Relaxed structures: amorphous Hf55Zr25Si20 oxynitride with 28% N

A learned potential made each cell by melting and quenching, and DFT then relaxed it at 0 K.

A cell of the glass, with its volume free (Hf20N18O45Si7Zr9), relaxed in r2SCAN+rVV10:
99
Lattice="10.7605 0 0 0 10.7605 0 0 0 10.7605" pbc="T T T"
O 5.25 4.279 0.046
O 4.71 1.095 0.303
Zr 6.952 7.94 0.325
Si 8.456 5.395 0.513
O 0.218 2.72 0.589
Zr 6.27 2.676 0.598
N 8.309 3.739 0.864
Si 0.705 9.122 1.041
N 2.301 9.584 1.057
Hf 9.049 10.664 1.106
O 0.574 7.489 1.248
O 3.218 6.756 1.275
N 5.193 8.698 1.282
Hf 2.874 0.73 1.547
Hf 3.767 4.69 1.481
O 7.238 0.981 1.578
O 8.188 6.531 1.638
N 1.419 4.966 1.82
N 7.868 9.148 1.797
O 5.497 5.751 2.269
N 3.119 2.834 2.351
Hf 1.038 3.092 2.424
O 10.49 9.501 2.444
Hf 6.079 10.186 2.459
O 9.547 1.175 2.625
N 6.034 3.088 2.749
O 1.306 0.978 2.782
O 4.249 0.318 2.865
Zr 1.622 6.66 3.028
Hf 4.594 7.45 3.065
Hf 9.009 7.916 3.076
Hf 7.826 1.948 3.456
O 3.234 5.523 3.682
O 10.494 6.61 3.741
N 2.843 8.3 3.676
O 5.977 8.733 3.813
Zr 4.586 2.172 3.854
Hf 6.332 4.933 3.921
Hf 0.064 0.181 4.135
N 6.411 0.727 4.202
O 0.188 3.495 4.237
O 7.943 6.351 4.319
O 8.033 3.743 4.376
Zr 9.578 5.025 4.689
O 8.554 8.859 4.679
N 5.36 6.546 4.933
O 9.192 1.049 5.089
O 4.96 3.864 5.098
O 0.759 9.341 5.063
Si 2.165 8.539 5.176
O 1.356 1.213 5.508
Hf 6.872 7.98 5.49
Hf 3.765 5.48 5.707
O 1.845 6.946 5.651
Si 5.93 0.374 5.811
O 4.373 1.06 5.797
Hf 0.512 2.942 6.387
N 5.854 9.568 6.394
O 2.274 4.201 6.511
N 10.065 4.685 6.548
O 2.96 9.223 6.465
Si 8.705 0.845 6.684
N 7.063 1.339 6.718
Zr 2.618 0.563 7.062
O 8.872 10.098 7.238
O 9.859 1.729 7.431
O 3.728 6.741 7.437
O 6.48 7.219 7.39
Zr 1.391 6.825 7.732
Hf 4.675 8.587 7.697
O 4.705 4.439 7.753
Zr 6.129 2.754 7.851
O 7.365 4.595 7.915
N 1.567 2.188 8.003
N 10.178 7.258 8.093
O 0.844 10.348 8.134
Hf 9.342 5.242 8.345
N 4.153 1.916 8.399
Hf 2.886 3.686 8.487
O 1.072 5.121 8.681
Hf 5.883 5.837 8.653
Hf 9.724 9.115 8.713
N 3.909 9.964 9.056
O 9.746 3.496 9.22
Hf 0.416 1.103 9.326
O 6.875 2.257 9.516
Si 3.906 0.801 9.645
O 2.083 7.425 9.59
O 5.219 7.539 9.63
O 8.01 8.974 9.79
O 7.427 6.007 10.099
O 2.339 1.134 10.278
O 9.216 1.317 10.335
O 2.8 4.489 10.368
O 9.888 5.677 10.529
N 10.562 9.885 10.583
Si 9.469 2.909 10.691
Zr 1.205 5.84 10.719
Hf 3.58 8.431 10.737

A cell of the glass, with its volume free (Hf20N18O47Si8Zr9), relaxed in r2SCAN+rVV10:
102
Lattice="10.9573 0 0 0 10.9573 0 0 0 10.9573" pbc="T T T"
O 9.339 10.073 0.077
O 4.087 10.684 0.12
O 9.369 6.906 0.356
O 8.053 4.027 0.536
O 6.458 7.195 0.497
N 5.168 2.495 0.936
Si 10.646 6.097 0.944
O 2.592 3.264 1.057
Zr 0.54 3.177 1.171
O 6.802 10.058 1.19
N 10.533 1.166 1.397
O 7.61 1.446 1.43
O 0.844 7.216 1.439
Si 3.517 10.412 1.622
O 2.985 8.861 1.743
O 2.326 0.579 1.883
Hf 8.813 10.796 1.875
Hf 7.005 3.308 1.992
O 10.472 5 2.217
O 8.413 8.598 2.229
Hf 3.748 2.118 2.292
O 5.926 5.115 2.516
N 4.706 0.104 2.631
Hf 6.89 6.992 2.561
Si 6.063 10.081 2.706
O 5.726 8.559 3.043
O 0.785 2.792 3.139
Zr 0.633 0.542 3.205
O 8.441 3.734 3.265
O 10.106 10.089 3.323
O 3.059 6.17 3.505
N 8.63 6.441 3.474
Hf 2.164 7.958 3.512
Si 9.425 4.979 3.567
O 7.32 10.685 3.627
O 4.092 3.277 3.842
O 1.772 9.917 3.843
Hf 9.488 8.209 3.999
Hf 4.594 5.24 4.122
O 0.424 7.378 4.309
O 6.485 2.266 4.4
O 9.578 1.521 4.527
O 5.997 6.651 4.62
O 1.475 1.248 4.91
N 10.304 4.73 4.986
Hf 7.794 0.947 5.112
Hf 0.169 2.873 5.095
O 3.182 8.389 5.233
O 8.004 8.43 5.327
O 4.105 0.642 5.529
Zr 4.915 2.404 5.632
Si 6.752 7.5 5.807
Zr 2.454 10.548 5.761
Hf 0.527 6.087 6.045
O 1.69 3.813 6.178
N 4.411 4.602 6.16
O 0.351 10.203 6.304
O 8.753 10.793 6.595
O 7.414 6.244 6.706
N 5.806 8.512 6.768
O 10.591 1.86 6.94
N 10.472 7.571 6.908
Si 10.254 0.257 6.991
O 6.463 0.51 7.01
Si 2.915 4.661 6.97
N 2.348 6.267 7.123
Hf 3.787 7.875 7.11
N 6.148 2.96 7.218
O 2.274 0.998 7.512
N 2.591 9.403 7.674
Zr 6.104 4.861 7.812
Zr 7.237 9.573 7.813
O 10.817 5.102 7.934
Hf 9.079 6.459 7.937
Hf 0.599 8.955 8.131
Si 6.21 1.632 8.234
Hf 1.206 2.439 8.307
O 4.952 6.536 8.272
N 2.681 3.935 8.548
O 10.395 10.695 8.543
O 8.059 4.732 8.649
N 8.385 8.084 8.852
N 4.765 1.377 9.18
Hf 3.038 10.924 9.231
Hf 1.369 5.493 9.286
O 0.829 7.403 9.449
N 7.393 1.705 9.468
O 6.629 9.923 9.64
O 10.437 2.323 9.668
O 5.275 4.518 9.734
Hf 8.633 3.244 9.819
O 3.856 8.316 9.909
N 1.921 1.593 10.036
Zr 3.853 3.029 10.217
N 1.39 9.847 10.169
Zr 4.83 6.594 10.252
Hf 0.033 0.402 10.474
O 2.919 6.064 10.667
N 0.221 4.847 10.829
Hf 8.064 8.448 10.833
Zr 6.127 0.718 10.929
Hf 2.097 8.096 10.934

A cell of the glass, with its volume free (Hf20N18O45Si7Zr9), relaxed in r2SCAN+rVV10:
99
Lattice="10.6843 0 0 0 10.6843 0 0 0 10.6843" pbc="T T T"
O 6.59 10.151 0.012
N 10.009 1.319 0.108
Hf 8.449 5.273 0.084
O 1.459 4.107 0.32
O 7.877 7.363 0.401
O 5.171 7.24 0.475
Hf 1.189 7.912 0.471
Hf 4.26 9.043 0.732
O 10.253 9.178 0.89
Zr 6.138 3.227 1.024
O 2.319 6.273 1.01
O 10.18 6.257 0.971
Hf 1.009 0.183 1.25
Zr 2.951 2.812 1.227
Si 6.818 10.538 1.588
O 7.207 1.451 1.654
N 2.43 9.233 1.675
N 8.067 4.102 1.802
Hf 9.143 2.297 1.855
O 4.692 2.104 2.108
Zr 9.187 7.881 2.223
Hf 0.968 5.347 2.28
O 0.144 3.345 2.402
N 5.432 9.893 2.371
O 8.096 9.896 2.374
O 5.609 4.756 2.524
N 2.254 1.228 2.647
O 0.72 7.49 2.575
O 2.691 4.103 2.742
O 10.41 0.745 2.763
O 7.22 7.379 2.997
O 4.112 7.183 3.249
Hf 4.047 0.555 3.282
Zr 7.451 5.388 3.474
O 9.393 6.236 3.662
Zr 4.157 5.173 3.793
Hf 2.261 8.061 3.779
O 8.604 2.041 3.895
Zr 0.922 2.143 3.953
Zr 5.662 8.225 3.991
O 9.733 8.881 3.953
Hf 8.916 0.012 4.173
O 2.027 5.966 4.159
O 3.772 9.47 4.394
O 5.417 3.108 4.83
O 0.312 3.892 4.836
O 5.824 6.14 4.863
O 8.164 4.301 5.076
O 4.152 1.164 5.233
O 2.456 2.952 5.349
N 7.25 0.23 5.377
O 10.675 0.867 5.396
O 1.184 8.402 5.411
Hf 9.969 7.527 5.524
Zr 7.181 2.375 5.566
Si 9.659 4.173 5.71
Si 4.054 2.807 5.846
O 3.979 4.65 5.938
O 8.188 8.171 6.021
O 5.434 8.426 6.048
Hf 1.862 4.907 6.198
N 10.273 5.57 6.386
Hf 4.527 10.23 6.427
O 9.451 2.783 6.61
N 2.887 6.772 6.737
Hf 4.868 6.493 6.81
Si 10.24 1.333 6.925
Zr 7.553 9.705 7.185
O 6.8 3.296 7.266
N 2.806 9.971 7.299
O 4.129 2.518 7.463
O 10.517 7.854 7.503
N 9.229 0.241 7.649
Hf 1.813 8.226 7.672
O 0.789 1.595 8.008
N 5.847 10.653 7.955
N 1.493 4.438 8.238
Hf 10.356 5.833 8.399
N 6.155 7.66 8.603
Hf 5.512 3.534 8.718
N 4.557 5.546 8.709
Hf 2.48 0.381 8.943
O 8.498 6.43 8.906
O 8.377 9.046 9.127
O 1.137 6.841 9.383
Si 7.603 7.671 9.485
Si 5.642 0.405 9.593
Hf 0.457 2.979 9.617
N 9.633 4.211 9.566
Si 4.944 7.008 9.571
O 3.398 7.747 9.55
Hf 9.851 10.355 9.551
N 1.161 9.706 9.661
Hf 2.679 5.367 9.752
N 5.939 2.011 9.979
N 4.085 10.589 10.124
O 6.657 4.561 10.197
O 1.918 1.597 10.604
O 4.068 3.854 10.612

A cell of the glass, with its volume free (Hf20N18O47Si7Zr10), relaxed in r2SCAN+rVV10:
102
Lattice="10.7768 0 0 0 10.7768 0 0 0 10.7768" pbc="T T T"
Zr 4.582 1.674 0.002
Hf 5.883 6.628 0.077
Hf 3.015 4.928 0.203
Hf 0.737 2.118 0.717
Hf 9.863 9.875 0.699
Hf 0.704 7.03 1.14
O 2.792 0.931 1.196
O 4.926 5.268 1.235
O 5.467 8.267 1.225
O 7.501 6.693 1.256
O 2.643 6.511 1.518
O 9.836 5.889 1.643
N 9.935 3.131 1.656
N 2.088 3.427 1.735
N 4.709 2.552 1.918
N 5.969 10.576 1.898
N 0.5 8.967 2.105
N 8.794 0.057 2.296
O 0.571 0.82 2.253
Si 3.15 2.19 2.303
O 7.266 2.253 2.33
Si 8.423 6.152 2.469
Si 5.394 9.129 2.614
Si 7.219 0.608 2.703
Si 8.616 3.143 2.745
Zr 5.756 4.115 2.694
Hf 2.116 10.217 2.754
N 7.817 4.628 2.858
N 3.778 8.979 3.193
O 0.871 6.662 3.264
Zr 0.882 4.442 3.393
Hf 3.162 6.725 3.5
O 2.947 1.324 3.673
O 8.743 7.214 3.714
Hf 10.184 0.679 3.829
O 5.021 5.922 3.822
Hf 10.586 8.273 4.037
O 6.208 8.69 4.021
O 9.004 2.391 4.192
O 6.814 0.601 4.356
O 0.762 2.526 4.509
N 2.436 5.04 4.534
O 5.475 3.466 4.638
O 10.155 4.788 4.625
N 1.12 10.156 4.606
O 9.169 9.667 4.728
Zr 4.524 8.98 5.336
N 2.841 7.717 5.35
Zr 2.067 1.346 5.635
Hf 5.337 1.746 5.694
Zr 7.647 7.72 5.722
Zr 5.369 5.231 5.754
N 4.058 0.134 5.855
Hf 10.066 3.354 5.942
O 7.339 5.67 5.948
O 0.224 7.647 5.912
Hf 8.188 0.199 5.975
O 10.041 1.108 6.131
O 3.485 2.654 6.314
Hf 1.944 5.966 6.325
O 5.636 7.45 6.332
O 7.134 1.761 6.516
Hf 1.648 8.996 6.556
N 3.82 5.478 7.15
N 7.538 9.435 7.1
O 0.899 2.674 7.272
O 8.758 7.099 7.324
N 1.703 0.134 7.421
O 8.699 3.476 7.388
N 0.289 5.143 7.437
O 6.036 3.911 7.485
O 3.708 9.001 7.508
O 5.198 1.615 7.938
Hf 7.872 5.291 8.009
O 1.7 7.473 7.981
Hf 3.703 0.201 8.139
O 10.139 9.406 8.073
Zr 4.038 3.519 8.151
Zr 4.473 7.25 8.243
O 8.667 0.695 8.306
Zr 0.049 0.977 8.334
Hf 10.482 7.226 8.443
Hf 7.186 2.291 8.525
Si 0.839 3.916 8.463
Si 8.538 9.748 8.485
O 6.287 6.03 8.931
O 2.323 4.256 9.063
O 2.998 1.765 9.286
O 9.247 5.95 9.452
O 5.716 8.286 9.516
N 10.753 3.001 9.644
O 7.861 3.802 9.775
O 3.863 6.451 9.972
O 4.433 10.483 9.959
O 4.604 3.612 10.102
N 8.253 9.523 10.133
O 6.532 1.192 10.172
O 0.122 0.405 10.359
O 10.701 8.095 10.385
Hf 9.585 4.414 10.712
O 0.883 5.358 10.749
Hf 6.257 9.857 10.662

A cell of the glass, with its volume free (Hf21N18O47Si7Zr9), relaxed in r2SCAN+rVV10:
102
Lattice="10.893 0 0 0 10.893 0 0 0 10.893" pbc="T T T"
Hf 9.396 6.605 0.154
O 9.619 0.157 0.274
O 0.567 1.842 0.62
Zr 10.832 9.245 0.604
N 3.917 2.812 0.683
Hf 4.3 4.881 0.703
Hf 9.858 3.046 0.844
O 6.213 4.266 0.782
Hf 6.246 7.444 0.88
O 6.983 9.344 0.865
N 10.471 4.908 1.037
Zr 6.124 2.201 1.14
Hf 3.498 10.18 1.147
O 5.21 0.401 1.563
N 2.792 6.156 1.642
O 7.798 6.409 1.597
N 1.477 10.091 1.661
N 8.086 3.109 2.057
O 10.03 7.594 2.068
N 4.658 8.642 2.142
Hf 1.215 5.008 2.25
O 5.331 6.055 2.369
Zr 0.971 0.969 2.515
O 1.48 3.053 2.695
Hf 7.031 4.893 2.699
Hf 6.185 9.966 2.832
O 3.068 0.812 2.897
O 9.91 1.431 2.871
O 7.181 0.909 3.078
O 5.506 3.122 3.077
Si 8.443 1.932 3.213
Hf 3.507 2.873 3.293
Hf 3.777 7.184 3.344
Si 9.902 6.806 3.511
O 7.64 8.874 3.583
O 8.826 5.552 3.748
O 0.436 5.978 3.802
O 2.803 4.735 4.025
N 2.921 8.747 4.549
O 1.132 0.654 4.703
O 9.703 7.877 4.711
O 8.237 2.386 4.796
O 6.558 4.941 4.779
N 5.404 10.527 4.783
Hf 3.263 10.769 4.818
Zr 6.024 1.65 5.004
N 4.014 2.003 5.015
Si 8.462 8.891 4.991
O 4.459 6.71 5.302
O 8.799 10.423 5.434
Zr 8.4 4.443 5.605
Hf 1.42 4.922 5.628
O 1.683 2.887 6.029
O 10.359 4.487 6
O 7.368 8.338 6.115
Si 1.239 1.315 6.193
O 1.411 6.737 6.206
Hf 2.991 7.89 6.376
Hf 5.413 5.367 6.493
O 5.588 3.244 6.566
N 2.664 0.636 6.846
Hf 8.815 1.045 6.795
Hf 6.067 9.795 6.784
N 6.642 0.893 6.976
Hf 3.586 2.642 6.953
N 3.406 4.783 7.094
O 8.12 5.708 7.089
O 10.844 1.319 7.169
N 8.371 3.072 7.375
O 9.718 8.421 7.357
O 1.702 9.07 7.417
O 4.243 9.335 7.421
O 5.801 6.862 7.835
O 1.02 4.591 8.019
Hf 8.121 7.581 8.142
Zr 9.886 4.402 8.162
Hf 6.596 2.583 8.387
Si 2.452 5.218 8.445
O 7.012 9.348 8.54
O 2.377 6.873 8.57
Zr 0.288 8.166 8.601
Hf 2.719 10.333 8.637
O 9.004 0.466 8.667
O 6.007 4.554 8.731
O 4.446 2.343 8.824
O 9.845 6.215 8.996
O 1.986 1.965 9.244
Si 6.003 6.088 9.309
Zr 10.886 1.056 9.587
N 0.829 10.11 9.554
O 9.79 3.076 9.752
O 2.828 4.881 10.003
N 7.412 6.689 10.002
N 9.254 8.581 10.047
Si 3.402 2.059 10.118
O 6.878 1.656 10.222
Zr 8.026 10.198 10.152
O 3.624 0.442 10.319
O 3.305 8.972 10.361
N 4.837 6.531 10.461
Hf 2.63 7.138 10.622
N 0.641 7.465 10.707

A cell of the glass, with its volume free (Hf20N18O47Si8Zr9), relaxed in r2SCAN+rVV10:
102
Lattice="10.8404 0 0 0 10.8404 0 0 0 10.8404" pbc="T T T"
Hf 8.855 7.206 0.022
Zr 4.895 7.202 0.075
Si 6.873 4.329 0.162
O 8.522 9.281 0.175
Hf 3.757 0.416 0.297
Zr 1.469 7.508 0.535
O 5.537 5.223 0.592
N 6.559 0.178 0.81
O 10.256 1.022 1.102
N 1.937 0.753 1.17
O 4.456 1.998 1.433
O 6.949 3.433 1.537
Hf 8.532 0.146 1.552
O 0.005 3.957 1.593
N 3.429 7.148 1.702
O 6.158 7.693 1.736
O 0.74 8.999 1.797
N 9.068 6.924 1.971
N 3.975 10.201 2.129
Hf 4.836 3.835 2.211
O 2.961 4.495 2.189
Zr 0.826 2.105 2.307
N 0.952 6.452 2.354
Zr 5.668 0.634 2.576
Si 2.542 6 2.715
Hf 4.637 8.451 2.922
Hf 2.001 10.151 2.891
O 9.209 9.783 2.965
Hf 7.307 6.665 3.203
Hf 10.258 8.069 3.232
N 7.678 0.959 3.266
Zr 10.489 5.101 3.334
Zr 7.56 3.208 3.513
N 5.956 4.982 3.535
O 9.671 2.79 3.555
O 8.494 5.044 3.601
O 5.559 2.424 3.653
N 1.174 0.879 3.888
O 5.842 9.854 4.04
N 0.986 3.654 4.363
O 5.459 7.365 4.449
O 8.27 7.957 4.363
O 3.154 8.815 4.365
O 0.745 9.186 4.437
N 2.753 5.94 4.473
Zr 7.873 10.053 4.588
O 0.002 6.712 4.764
Si 10.41 2.876 5.019
O 3.827 3.66 4.982
Hf 4.822 5.591 5.133
Si 2.33 4.314 5.158
O 7.205 3.377 5.606
Hf 1.685 7.696 5.566
Hf 0.563 0.056 5.729
Zr 5.513 1.971 5.723
O 4.173 0.444 5.827
O 9.722 4.152 5.869
O 9.451 10.047 5.944
Zr 4.685 9.128 6.01
O 7.058 0.573 6.08
N 10.155 1.64 6.078
O 6.467 8.465 6.498
Si 8.277 4.032 6.706
O 2.053 4.511 6.771
N 3.414 7.607 6.838
O 1.462 9.441 6.894
O 1.694 1.478 7.05
O 4.943 5.447 7.099
O 7.795 5.524 7.109
Hf 8.633 0.431 7.414
N 4.832 2.554 7.459
Hf 3.481 0.959 7.773
Hf 7.545 7.449 7.776
Hf 0.141 2.645 7.875
N 8.593 2.805 7.882
O 1.173 6.889 7.853
O 4.224 9.88 7.909
Hf 3.189 5.749 7.961
O 7.971 9.465 8.273
O 10.572 4.689 8.495
Hf 2.497 8.835 8.51
O 10.336 0.602 8.555
O 9.409 7.212 8.551
Si 10.753 6.311 8.724
Si 4.813 3.188 9.028
O 7.32 0.867 9.093
Si 7.719 2.449 9.295
O 3.812 4.421 9.347
O 2.476 0.007 9.398
N 6.382 3.445 9.644
O 4.157 1.794 9.651
O 3.117 7.124 9.722
O 6.793 7.498 9.704
N 0.657 2.549 9.853
O 1.041 8.987 10.012
Hf 6.819 9.831 9.993
Hf 0.611 0.494 10.296
O 4.827 9.222 10.442
N 10.823 6.299 10.455
O 8.694 2.704 10.568
Hf 10.257 4.028 10.559
O 8.193 5.245 10.709
